Relaxed surfaces of InAsTeCs2 (Pbcm)

Miller indices refer to the conventional cell with roughly a = 8.0 Å, b = 14.8 Å, c = 7.1 Å. A slab's termination, or an adsorbate's site, needn't be the most stable one. Unless it was free, the lattice is the bulk crystal's, which may come from another functional.

A (010) slab (4 As, 8 Cs, 4 In and 4 Te atoms), relaxed in r2SCAN+rVV10:
20
Lattice="7.1752 0 0 0 7.8247 0 0 0 28.7659" pbc="T T F"
Cs 1.794 3.117 8.293
Cs 5.381 0.278 8.524
Te 1.794 7.06 9.014
As 5.381 4.149 9.143
In 3.596 5.335 10.632
In 7.167 5.335 10.632
As 1.794 4.138 12.083
Te 5.381 7.053 12.246
Cs 1.794 0.461 12.629
Cs 5.381 3.043 13.053
Cs 1.794 4.782 15.713
Cs 5.381 7.364 16.137
Te 1.794 0.772 16.52
As 5.381 3.686 16.683
In 0.009 2.489 18.133
In 3.579 2.489 18.133
As 1.794 3.675 19.623
Te 5.381 0.764 19.752
Cs 1.794 7.547 20.242
Cs 5.381 4.708 20.472

A (110) slab (8 As, 16 Cs, 8 In and 8 Te atoms), relaxed in r2SCAN+rVV10:
40
Lattice="7.1752 0 0 0 16.9538 0 0 0 30.5848" pbc="T T F"
Cs 1.794 10.44 8.508
Cs 5.381 2.099 8.812
As 5.381 10.325 9.804
Te 1.794 2.027 9.856
Cs 5.381 6.413 10.433
Cs 1.794 15.185 10.659
As 1.794 7.708 11.055
Te 5.381 16.198 11.26
In 3.61 9.518 11.54
In 7.153 9.518 11.54
In 0.016 1.413 12.13
In 3.572 1.413 12.13
Te 1.794 11.734 12.33
As 5.381 3.28 12.435
Cs 1.794 4.626 13.01
Cs 5.381 12.709 13.022
Te 5.381 8.836 13.79
As 1.794 0.587 13.857
Cs 1.794 9.057 15.05
Cs 5.381 0.311 15.224
Cs 1.794 14.134 15.361
Cs 5.381 5.388 15.535
As 5.381 13.858 16.728
Te 1.794 5.61 16.795
Cs 1.794 1.736 17.563
Cs 5.381 9.819 17.575
As 1.794 11.165 18.15
Te 5.381 2.711 18.254
In 3.603 13.032 18.454
In 7.16 13.032 18.454
In 0.022 4.927 19.045
In 3.566 4.927 19.045
Te 1.794 15.201 19.325
As 5.381 6.738 19.529
Cs 5.381 16.214 19.926
Cs 1.794 8.032 20.152
Te 5.381 12.419 20.729
As 1.794 4.12 20.781
Cs 1.794 12.346 21.773
Cs 5.381 4.006 22.076

A (120) slab (8 As, 16 Cs, 8 In and 8 Te atoms), relaxed in r2SCAN+rVV10:
40
Lattice="7.1752 0 0 0 21.705 0 0 0 30.7316" pbc="T T F"
Cs 5.381 4.844 8.193
Te 1.794 4.682 9.238
Cs 1.794 17.666 10.658
Cs 1.794 1.303 11.114
Te 5.381 2.459 11.338
As 5.381 6.678 11.376
Cs 1.794 7.972 11.456
In 3.59 4.765 11.579
In 7.173 4.765 11.579
As 5.381 18.021 11.905
As 1.794 4.572 13.47
Cs 5.381 9.68 13.547
In 3.623 17.848 13.817
In 7.14 17.848 13.817
Te 1.794 20.203 13.79
Cs 5.381 14.519 13.888
As 1.794 15.999 14.025
Cs 5.381 21.368 14.102
Te 1.794 10.256 14.548
Cs 5.381 4.745 14.868
Cs 1.794 1.758 15.864
Te 5.381 17.952 16.184
Cs 1.794 6.84 16.63
As 5.381 12.209 16.707
Cs 1.794 13.689 16.843
Te 5.381 8.005 16.941
In 0.035 10.36 16.914
In 3.552 10.36 16.914
Cs 1.794 18.528 17.185
As 5.381 1.931 17.261
As 1.794 10.187 18.826
In 0.003 1.738 19.152
In 3.585 1.738 19.152
Cs 5.381 20.237 19.276
Te 1.794 4.044 19.394
As 1.794 21.53 19.355
Cs 5.381 5.2 19.617
Cs 5.381 10.542 20.074
Te 5.381 1.821 21.494
Cs 1.794 1.659 22.538

A (210) slab (12 As, 24 Cs, 12 In and 12 Te atoms), relaxed in r2SCAN+rVV10:
60
Lattice="7.1752 0 0 0 31.0813 0 0 0 31.5276" pbc="T T F"
Cs 5.381 30.927 8.498
Te 1.794 30.635 9.505
Cs 1.794 8.199 9.621
Cs 1.794 26.852 9.911
Te 5.381 27.709 10.511
Cs 5.381 3.953 10.883
As 5.381 7.88 10.88
Cs 5.381 17.073 11.447
As 1.794 5.102 11.745
In 0.003 29.75 11.681
In 3.584 29.75 11.681
As 5.381 0.487 12.233
Te 1.794 16.533 12.322
Cs 1.794 12.592 12.358
In 3.609 6.83 12.483
In 7.154 6.83 12.483
Cs 1.794 1.696 13.044
Te 5.381 13.52 13.041
As 1.794 28.678 13.262
Te 1.794 8.903 13.581
Cs 1.794 25.069 14.26
Cs 5.381 9.816 14.357
In 0.012 15.414 14.375
In 3.576 15.414 14.375
Te 5.381 5.827 14.605
Cs 5.381 28.166 14.561
As 5.381 17.144 15.181
Cs 5.381 20.788 15.403
As 5.381 24.697 15.623
Cs 5.381 2.082 15.67
Cs 1.794 5.797 15.858
As 1.794 14.263 15.905
Cs 1.794 18.172 16.124
As 1.794 21.817 16.346
Te 1.794 2.053 16.923
Cs 1.794 10.795 16.967
In 3.599 23.547 17.152
In 7.163 23.547 17.152
Cs 1.794 29.145 17.171
Cs 5.381 13.892 17.268
Te 5.381 30.057 17.947
As 5.381 10.282 18.266
Cs 5.381 6.184 18.483
Te 1.794 25.441 18.487
In 0.021 1.05 19.045
In 3.566 1.05 19.045
Te 5.381 22.428 19.206
Cs 5.381 26.369 19.169
As 1.794 7.393 19.295
As 5.381 2.778 19.782
In 3.591 9.211 19.847
In 7.172 9.211 19.847
Cs 1.794 21.888 20.08
As 1.794 0 20.648
Cs 1.794 3.926 20.644
Te 1.794 11.251 21.017
Cs 5.381 12.108 21.617
Cs 5.381 30.761 21.907
Te 5.381 8.326 22.022
Cs 1.794 8.034 23.03

A (210) slab (20 As, 40 Cs, 20 In and 20 Te atoms), relaxed in r2SCAN+rVV10:
100
Lattice="7.1752 0 0 0 31.0813 0 0 0 39.1003" pbc="T T F"
Cs 5.381 0.3 8.358
Te 1.794 31.067 9.356
Cs 1.794 27.275 9.476
Cs 1.794 8.538 9.781
Te 5.381 28.061 10.164
Cs 5.381 4.174 10.806
As 5.381 8.129 11.017
In 0 30.023 11.469
In 3.587 30.023 11.469
As 1.794 5.299 11.675
Cs 5.381 16.927 12.082
As 5.381 0.713 12.153
In 3.608 6.966 12.536
In 7.155 6.966 12.536
Cs 1.794 1.91 13.007
Cs 1.794 12.736 12.995
As 1.794 28.836 12.951
Te 1.794 16.605 13.072
Cs 1.794 25.148 13.554
Te 1.794 8.962 13.774
Te 5.381 13.573 13.815
Cs 5.381 28.212 14.273
Te 5.381 5.798 14.578
Cs 5.381 9.766 14.678
Cs 5.381 20.763 14.662
As 5.381 24.65 14.876
In 0.012 15.492 15.149
In 3.576 15.492 15.149
As 1.794 21.853 15.582
Cs 5.381 2.084 15.674
Cs 1.794 5.766 15.88
As 5.381 17.242 15.875
In 3.589 23.546 16.408
In 7.174 23.546 16.408
As 1.794 14.291 16.628
Cs 1.794 18.42 16.734
Cs 1.794 29.29 16.706
Te 1.794 2.033 16.959
Cs 1.794 10.65 17.254
Te 1.794 25.555 17.643
Te 5.381 29.979 17.793
Cs 5.381 13.71 17.952
Cs 5.381 6.055 18.443
As 5.381 10.065 18.54
Te 5.381 22.378 18.452
Cs 5.381 26.214 18.729
In 0.004 0.902 19.029
In 3.584 0.902 19.029
As 1.794 7.215 19.329
Cs 5.381 18.628 19.381
Cs 1.794 22.302 19.719
As 5.381 2.634 19.771
In 3.591 8.947 20.072
In 7.172 8.947 20.072
Cs 1.794 14.716 20.371
Te 1.794 18.552 20.648
As 1.794 30.866 20.56
Cs 1.794 3.795 20.657
Cs 1.794 27.221 21.149
Te 1.794 10.951 21.308
Te 5.381 15.376 21.457
Cs 5.381 30.281 21.847
Te 5.381 7.816 22.141
Cs 5.381 11.64 22.394
Cs 5.381 22.511 22.366
As 5.381 26.639 22.472
In 0.002 17.385 22.692
In 3.586 17.385 22.692
Cs 5.381 4.084 23.22
As 1.794 23.689 23.225
Cs 1.794 7.765 23.426
As 5.381 19.078 23.518
In 3.6 25.438 23.952
In 7.163 25.438 23.952
As 1.794 16.281 24.224
Cs 1.794 0.084 24.423
Cs 1.794 20.168 24.439
Te 1.794 4.052 24.523
Cs 1.794 12.718 24.827
Te 5.381 0.888 25.326
Te 1.794 27.357 25.285
Cs 5.381 15.783 25.546
Te 5.381 24.325 26.029
Cs 5.381 7.939 26.093
As 5.381 12.094 26.149
Cs 5.381 28.195 26.106
In 0.02 2.883 26.564
In 3.567 2.883 26.564
As 1.794 9.137 26.948
Cs 1.794 24.003 27.018
As 5.381 4.551 27.425
In 0 10.907 27.631
In 3.588 10.907 27.631
As 1.794 1.721 28.083
Cs 1.794 5.675 28.295
Te 1.794 12.87 28.937
Cs 5.381 1.311 29.319
Cs 5.381 13.655 29.625
Te 5.381 9.864 29.744
Cs 1.794 9.55 30.742

A (100) slab (8 As, 16 Cs, 8 In and 8 Te atoms), relaxed in r2SCAN+rVV10:
40
Lattice="7.1752 0 0 0 15.0401 0 0 0 32.9534" pbc="T T F"
Cs 1.794 9.132 8.332
Cs 5.381 13.428 8.332
Te 5.381 9.728 9.19
Te 1.794 12.832 9.19
In 0 11.28 10.958
In 3.588 11.28 10.958
Cs 5.381 1.506 11.841
Cs 1.794 6.014 11.841
As 1.794 9.745 12.081
As 5.381 12.815 12.081
As 1.794 2.314 13.009
As 5.381 5.206 13.009
Cs 5.381 8.825 13.207
Cs 1.794 13.735 13.207
In 0 3.76 14.223
In 3.588 3.76 14.223
Cs 1.794 9.252 15.837
Cs 5.381 13.308 15.837
Te 5.381 2.128 15.918
Te 1.794 5.392 15.918
Te 5.381 9.648 17.036
Te 1.794 12.912 17.036
Cs 1.794 1.732 17.117
Cs 5.381 5.788 17.117
In 0 11.28 18.73
In 3.588 11.28 18.73
Cs 5.381 1.305 19.746
Cs 1.794 6.215 19.746
As 1.794 9.834 19.944
As 5.381 12.726 19.944
As 1.794 2.225 20.873
As 5.381 5.295 20.873
Cs 5.381 9.026 21.112
Cs 1.794 13.534 21.112
In 0 3.76 21.995
In 3.588 3.76 21.995
Te 5.381 2.208 23.764
Te 1.794 5.312 23.764
Cs 1.794 1.612 24.622
Cs 5.381 5.908 24.622

A (111) slab (12 As, 24 Cs, 12 In and 12 Te atoms), relaxed in r2SCAN+rVV10 with the first 24 atoms held:
60
Lattice="10.6164 0 0 4.8494 15.9428 0 0 0 31.0682" pbc="T T F"
As 9.684 14.206 12.9
Cs 2.471 5.592 13.179
In 9.691 7.694 13.197
Te 5.145 13.814 13.51
Te 12.156 9.301 13.578
Cs 9.981 1.58 13.909
In 7.61 15.421 13.891
As 7.617 8.908 14.187
Cs 5.656 1.7 14.907
Te 9.732 5.324 14.983
Cs 12.406 12.894 15.084
As 5.192 5.249 15.704
In 7.266 6.817 15.691
Cs 8.081 12.175 15.787
Cs 4.371 9.185 16.29
As 2.41 0.168 16.373
In 5.185 14.544 16.386
Cs 10.662 8.467 16.993
Te 8.487 0.093 17.094
Cs 1.946 3.718 17.17
As 4.835 12.452 17.889
Cs 8.238 3.838 18.168
In 4.842 5.939 18.186
Te 10.912 12.06 18.498
Cs 9.183 8.746 7.666
Te 6.267 10.973 8.64
Te 10.134 15.568 8.599
In 3.887 9.719 8.738
In 7.928 0.945 8.983
Cs 4.567 3.319 9.006
As 12.122 10.474 9.015
Te 3.946 7.102 9.944
Cs 6.769 14.584 9.964
Cs 10.346 3.456 10.225
In 12.017 8.401 10.607
As 9.899 6.936 10.738
Cs 12.739 13.539 10.827
Cs 9.118 10.957 11.348
In 5.265 0.351 11.364
As 7.279 2.01 11.389
Te 2.704 1.842 12.035
Cs 6.747 5.557 12.195
Cs 4.95 10.159 12.25
Te 7.236 7.601 18.593
Cs 9.981 15.871 18.692
In 13.493 13.764 18.968
As 2.82 7.117 19.395
Te 4.801 3.55 19.948
Cs 1.051 0.393 20.206
In 2.152 4.835 20.513
Cs 3.402 10.526 20.57
Cs 7.28 12.381 20.639
As 10.584 3.767 20.907
As 10.532 10.988 20.88
Cs 10.185 7.433 21.093
As 13.62 14.217 21.499
In 11.169 13.408 21.705
Cs 5.561 6.601 21.822
Cs 7.485 1.56 22.163
Te 9.168 15.191 22.278
